Relaxed structures from a DFT study of these cases:
- In on Ni's site in NiAl (Pm-3m)
- In on Al's site in NiAl (Pm-3m)

They can include metastable forms and reference structures, such as a clean host or a free molecule. Learned potentials proposed many of the starting structures, and made any amorphous part.

A periodic cell (Al108InNi107), relaxed in r2SCAN:
216
Lattice="8.5921 8.5921 8.5921 -8.5921 8.5921 -8.5921 -8.5921 -8.5921 8.5921" pbc="T T T"
Al -7.056 7.056 -7.056
Ni -8.592 5.712 -5.712
Ni -5.686 5.686 -5.686
Ni -5.712 8.592 -5.712
Al -10.023 4.287 -4.287
Al -7.162 4.287 -4.287
Al -4.296 4.296 -4.296
Al -7.16 7.16 -4.284
Al -4.287 7.162 -4.287
Al -4.287 10.023 -4.287
Ni -11.454 2.862 -2.862
Ni -8.592 2.859 -2.859
Ni -5.73 2.862 -2.862
Ni -2.906 2.906 -2.906
Ni -8.592 5.728 -2.865
Ni -5.73 5.73 -2.862
Ni -2.862 5.73 -2.862
Ni -5.728 8.592 -2.865
Ni -2.859 8.592 -2.859
Ni -2.862 11.454 -2.862
Al -1.536 1.536 -1.536
Al -12.876 1.432 -1.432
Al -10.022 1.432 -1.432
Al -7.162 1.432 -1.432
Al -4.308 1.432 -1.432
Al -10.023 4.296 -1.43
Al -7.162 4.296 -1.43
Al -4.305 4.305 -1.43
Al -1.432 4.308 -1.432
Al -7.16 7.16 -1.43
Al -4.296 7.162 -1.43
Al -1.432 7.162 -1.432
Al -4.296 10.023 -1.43
Al -1.432 10.022 -1.432
Al -1.432 12.876 -1.432
Ni -14.344 0 0
Ni -11.447 0 0
Ni -8.592 0 0
Ni -5.737 0 0
Ni -2.84 0 0
In 0 0 0
Ni 0 2.84 0
Ni -11.457 2.864 0
Ni -8.592 2.864 0
Ni -5.727 2.864 0
Ni -2.88 2.88 0
Ni -8.592 5.728 0
Ni -5.733 5.733 0
Ni -2.864 5.727 0
Ni 0 5.737 0
Ni -5.728 8.592 0
Ni -2.864 8.592 0
Ni 0 8.592 0
Ni 0 11.447 0
Ni -2.864 11.457 0
Ni 0 14.344 0
Al -12.876 -1.432 1.432
Al -10.022 -1.432 1.432
Al -7.162 -1.432 1.432
Al -4.308 -1.432 1.432
Al -12.876 1.432 1.432
Al -10.022 1.432 1.432
Al -7.162 1.432 1.432
Al -4.308 1.432 1.432
Al -10.023 4.296 1.43
Al -7.162 4.296 1.43
Al -4.305 4.305 1.43
Al -1.432 4.308 1.432
Al 1.432 4.308 1.432
Al -7.16 7.16 1.43
Al -4.296 7.162 1.43
Al -1.432 7.162 1.432
Al 1.432 7.162 1.432
Al -4.296 10.023 1.43
Al -1.432 10.022 1.432
Al 1.432 10.022 1.432
Al -1.432 12.876 1.432
Al 1.432 12.876 1.432
Al -1.536 -1.536 1.536
Al -1.536 1.536 1.536
Al 1.536 1.536 1.536
Ni 0 0 2.84
Ni -11.454 -2.862 2.862
Ni -8.592 -2.859 2.859
Ni -5.73 -2.862 2.862
Ni -2.906 -2.906 2.906
Ni -11.457 0 2.864
Ni -8.592 0 2.864
Ni -5.727 0 2.864
Ni -2.88 0 2.88
Ni -11.454 2.862 2.862
Ni -8.592 2.859 2.859
Ni -5.73 2.862 2.862
Ni -2.906 2.906 2.906
Ni 0 2.88 2.88
Ni 2.906 2.906 2.906
Ni -8.592 5.728 2.865
Ni -5.73 5.73 2.862
Ni -2.862 5.73 2.862
Ni 0 5.727 2.864
Ni 2.862 5.73 2.862
Ni -5.728 8.592 2.865
Ni -2.859 8.592 2.859
Ni 0 8.592 2.864
Ni 2.859 8.592 2.859
Ni -2.862 11.454 2.862
Ni 0 11.457 2.864
Ni 2.862 11.454 2.862
Al -10.023 -4.287 4.287
Al -7.162 -4.287 4.287
Al -4.296 -4.296 4.296
Al -10.023 -1.43 4.296
Al -7.162 -1.43 4.296
Al -4.305 -1.43 4.305
Al -1.432 -1.432 4.308
Al -10.023 1.43 4.296
Al -7.162 1.43 4.296
Al -4.305 1.43 4.305
Al -1.432 1.432 4.308
Al 1.432 1.432 4.308
Al -10.023 4.287 4.287
Al -7.162 4.287 4.287
Al -4.296 4.296 4.296
Al -1.43 4.305 4.305
Al 1.43 4.305 4.305
Al 4.296 4.296 4.296
Al -7.16 7.16 4.284
Al -4.287 7.162 4.287
Al -1.43 7.162 4.296
Al 1.43 7.162 4.296
Al 4.287 7.162 4.287
Al -4.287 10.023 4.287
Al -1.43 10.023 4.296
Al 1.43 10.023 4.296
Al 4.287 10.023 4.287
Ni -8.592 -5.712 5.712
Ni -5.686 -5.686 5.686
Ni -8.592 -2.865 5.728
Ni -5.73 -2.862 5.73
Ni -2.862 -2.862 5.73
Ni -8.592 0 5.728
Ni -5.733 0 5.733
Ni -2.864 0 5.727
Ni 0 0 5.737
Ni -8.592 2.865 5.728
Ni -5.73 2.862 5.73
Ni -2.862 2.862 5.73
Ni 0 2.864 5.727
Ni 2.862 2.862 5.73
Ni -8.592 5.712 5.712
Ni -5.686 5.686 5.686
Ni -2.862 5.73 5.73
Ni 0 5.733 5.733
Ni 2.862 5.73 5.73
Ni 5.686 5.686 5.686
Ni -5.712 8.592 5.712
Ni -2.865 8.592 5.728
Ni 0 8.592 5.728
Ni 2.865 8.592 5.728
Ni 5.712 8.592 5.712
Al -7.056 -7.056 7.056
Al -7.056 7.056 7.056
Al 7.056 7.056 7.056
Al -7.16 -4.284 7.16
Al -4.287 -4.287 7.162
Al -7.16 -1.43 7.16
Al -4.296 -1.43 7.162
Al -1.432 -1.432 7.162
Al -7.16 1.43 7.16
Al -4.296 1.43 7.162
Al -1.432 1.432 7.162
Al 1.432 1.432 7.162
Al -7.16 4.284 7.16
Al -4.287 4.287 7.162
Al -1.43 4.296 7.162
Al 1.43 4.296 7.162
Al 4.287 4.287 7.162
Al -4.284 7.16 7.16
Al -1.43 7.16 7.16
Al 1.43 7.16 7.16
Al 4.284 7.16 7.16
Ni -5.712 -5.712 8.592
Ni -5.728 -2.865 8.592
Ni -2.859 -2.859 8.592
Ni -5.728 0 8.592
Ni -2.864 0 8.592
Ni 0 0 8.592
Ni -5.728 2.865 8.592
Ni -2.859 2.859 8.592
Ni 0 2.864 8.592
Ni 2.859 2.859 8.592
Ni -5.712 5.712 8.592
Ni -2.865 5.728 8.592
Ni 0 5.728 8.592
Ni 2.865 5.728 8.592
Ni 5.712 5.712 8.592
Al -4.287 -4.287 10.023
Al -4.296 -1.43 10.023
Al -1.432 -1.432 10.022
Al -4.296 1.43 10.023
Al -1.432 1.432 10.022
Al 1.432 1.432 10.022
Al -4.287 4.287 10.023
Al -1.43 4.296 10.023
Al 1.43 4.296 10.023
Al 4.287 4.287 10.023
Ni 0 0 11.447
Ni -2.862 -2.862 11.454
Ni -2.864 0 11.457
Ni -2.862 2.862 11.454
Ni 0 2.864 11.457
Ni 2.862 2.862 11.454
Al -1.432 -1.432 12.876
Al -1.432 1.432 12.876
Al 1.432 1.432 12.876
Ni 0 0 14.344

A periodic cell (Al107InNi108), relaxed in r2SCAN:
216
Lattice="8.5921 8.5921 8.5921 -8.5921 8.5921 -8.5921 -8.5921 -8.5921 8.5921" pbc="T T T"
Ni -8.597 5.723 -5.723
Ni -5.723 5.723 -5.723
Ni -5.67 8.534 -5.67
Al -7.16 4.294 -4.293
Al -4.28 7.145 -4.28
Al -7.16 7.15 -4.286
Al -4.286 10.024 -4.286
Ni -8.591 2.863 -2.864
Ni -5.729 2.863 -2.864
Ni -8.591 5.721 -2.857
Ni -5.729 5.721 -2.857
Ni -2.864 5.728 -2.864
Ni -5.723 8.587 -2.859
Ni -2.857 8.593 -2.857
Ni -2.857 11.455 -2.857
Al -7.16 1.432 -1.429
Al -10.021 4.296 -1.432
Al -7.16 4.291 -1.427
Al -4.299 4.296 -1.432
Al -1.448 4.312 -1.448
Al -7.16 7.157 -1.43
Al -4.296 7.16 -1.429
Al -1.432 7.163 -1.432
Al -4.293 10.024 -1.43
Al -1.427 10.024 -1.427
Al -1.432 12.886 -1.432
Ni -0.058 2.922 -0.058
Ni -8.599 0.002 0.002
Ni -5.721 0.002 0.002
Ni -11.451 2.869 -0.005
Ni -8.599 2.862 0.002
Ni -5.721 2.862 0.002
Ni -2.869 2.869 -0.005
Ni -8.591 5.728 0.001
Ni -5.729 5.728 0.001
Ni -2.871 5.735 0.001
Ni -0.005 5.733 -0.005
Ni -5.73 8.594 -0.007
Ni -2.864 8.593 0.001
Ni 0.002 8.585 0.002
Ni -2.864 11.455 0.001
Ni 0.002 11.463 0.002
Ni -0.005 14.315 -0.005
Al -7.16 -1.429 1.432
Al -12.862 1.432 1.432
Al -10.025 1.432 1.432
Al -7.16 1.432 1.432
Al -4.295 1.432 1.432
Al -1.458 1.432 1.432
In 1.432 1.432 1.432
Al -10.023 4.299 1.432
Al -7.16 4.293 1.432
Al -4.298 4.299 1.432
Al -1.442 4.306 1.432
Al 1.432 4.322 1.432
Al -7.16 7.163 1.432
Al -4.301 7.165 1.432
Al -1.435 7.162 1.432
Al 1.432 7.159 1.432
Al -4.299 10.024 1.432
Al -1.429 10.024 1.432
Al 1.432 10.024 1.432
Al -1.435 12.887 1.432
Al 1.432 12.889 1.432
Al 1.432 15.726 1.432
Ni -8.591 -2.864 2.863
Ni -5.729 -2.864 2.863
Ni -0.058 -0.058 2.922
Ni -11.451 -0.005 2.869
Ni -8.599 0.002 2.862
Ni -5.721 0.002 2.862
Ni -2.869 -0.005 2.869
Ni -11.451 2.869 2.869
Ni -8.599 2.862 2.862
Ni -5.721 2.862 2.862
Ni -2.869 2.869 2.869
Ni -0.058 2.922 2.922
Ni 2.922 2.922 2.922
Ni -8.591 5.728 2.863
Ni -5.729 5.728 2.863
Ni -2.871 5.735 2.863
Ni -0.005 5.733 2.869
Ni 2.869 5.733 2.869
Ni -5.73 8.594 2.871
Ni -2.864 8.593 2.863
Ni 0.002 8.585 2.862
Ni 2.862 8.585 2.862
Ni -2.864 11.455 2.863
Ni 0.002 11.463 2.862
Ni 2.862 11.463 2.862
Al -7.16 -4.293 4.294
Al -10.021 -1.432 4.296
Al -7.16 -1.427 4.291
Al -4.299 -1.432 4.296
Al -1.448 -1.448 4.312
Al -10.023 1.432 4.299
Al -7.16 1.432 4.293
Al -4.298 1.432 4.299
Al -1.442 1.432 4.306
Al 1.432 1.432 4.322
Al -10.021 4.296 4.296
Al -7.16 4.291 4.291
Al -4.299 4.296 4.296
Al -1.448 4.312 4.312
Al 1.432 4.306 4.306
Al 4.312 4.312 4.312
Al -7.16 7.157 4.294
Al -4.296 7.16 4.293
Al -1.432 7.163 4.296
Al 1.432 7.162 4.299
Al 4.296 7.163 4.296
Al -4.293 10.024 4.294
Al -1.427 10.024 4.291
Al 1.432 10.024 4.293
Al 4.291 10.024 4.291
Al -1.432 12.886 4.296
Al 4.296 12.886 4.296
Ni -8.597 -5.723 5.723
Ni -5.723 -5.723 5.723
Ni -8.591 -2.857 5.721
Ni -5.729 -2.857 5.721
Ni -2.864 -2.864 5.728
Ni -8.591 0.001 5.728
Ni -5.729 0.001 5.728
Ni -2.871 0.001 5.735
Ni -0.005 -0.005 5.733
Ni -8.591 2.863 5.728
Ni -5.729 2.863 5.728
Ni -2.871 2.863 5.735
Ni -0.005 2.869 5.733
Ni 2.869 2.869 5.733
Ni -8.591 5.721 5.721
Ni -5.729 5.721 5.721
Ni -2.864 5.728 5.728
Ni 0.001 5.735 5.735
Ni 2.863 5.735 5.735
Ni 5.728 5.728 5.728
Ni -5.723 8.587 5.723
Ni -2.857 8.593 5.721
Ni 0.001 8.593 5.728
Ni 2.863 8.593 5.728
Ni 5.721 8.593 5.721
Ni -2.857 11.455 5.721
Ni 5.721 11.455 5.721
Al -4.28 -4.28 7.145
Al -4.28 7.145 7.145
Al 7.145 7.145 7.145
Al -7.16 -4.286 7.15
Al -7.16 -1.43 7.157
Al -4.296 -1.429 7.16
Al -1.432 -1.432 7.163
Al -7.16 1.432 7.163
Al -4.301 1.432 7.165
Al -1.435 1.432 7.162
Al 1.432 1.432 7.159
Al -7.16 4.294 7.157
Al -4.296 4.293 7.16
Al -1.432 4.296 7.163
Al 1.432 4.299 7.162
Al 4.296 4.296 7.163
Al -7.16 7.15 7.15
Al -1.429 7.16 7.16
Al 1.432 7.165 7.165
Al 4.293 7.16 7.16
Al -4.286 10.024 7.15
Al -1.43 10.024 7.157
Al 4.294 10.024 7.157
Al 7.15 10.024 7.15
Ni -5.67 -5.67 8.534
Ni -5.67 8.534 8.534
Ni 8.534 8.534 8.534
Ni -5.723 -2.859 8.587
Ni -2.857 -2.857 8.593
Ni -5.73 -0.007 8.594
Ni -2.864 0.001 8.593
Ni 0.002 0.002 8.585
Ni -5.73 2.871 8.594
Ni -2.864 2.863 8.593
Ni 0.002 2.862 8.585
Ni 2.862 2.862 8.585
Ni -5.723 5.723 8.587
Ni -2.857 5.721 8.593
Ni 0.001 5.728 8.593
Ni 2.863 5.728 8.593
Ni 5.721 5.721 8.593
Ni -2.859 8.587 8.587
Ni 5.723 8.587 8.587
Al -4.286 -4.286 10.024
Al -4.293 -1.43 10.024
Al -1.427 -1.427 10.024
Al -4.299 1.432 10.024
Al -1.429 1.432 10.024
Al 1.432 1.432 10.024
Al -4.293 4.294 10.024
Al -1.427 4.291 10.024
Al 1.432 4.293 10.024
Al 4.291 4.291 10.024
Al -4.286 7.15 10.024
Al -1.43 7.157 10.024
Al 4.294 7.157 10.024
Al 7.15 7.15 10.024
Ni -2.857 -2.857 11.455
Ni -2.864 0.001 11.455
Ni 0.002 0.002 11.463
Ni -2.864 2.863 11.455
Ni 0.002 2.862 11.463
Ni 2.862 2.862 11.463
Ni -2.857 5.721 11.455
Ni 5.721 5.721 11.455
Al -1.432 -1.432 12.886
Al -1.435 1.432 12.887
Al 1.432 1.432 12.889
Al -1.432 4.296 12.886
Al 4.296 4.296 12.886
Ni -0.005 -0.005 14.315
Al 1.432 1.432 15.726
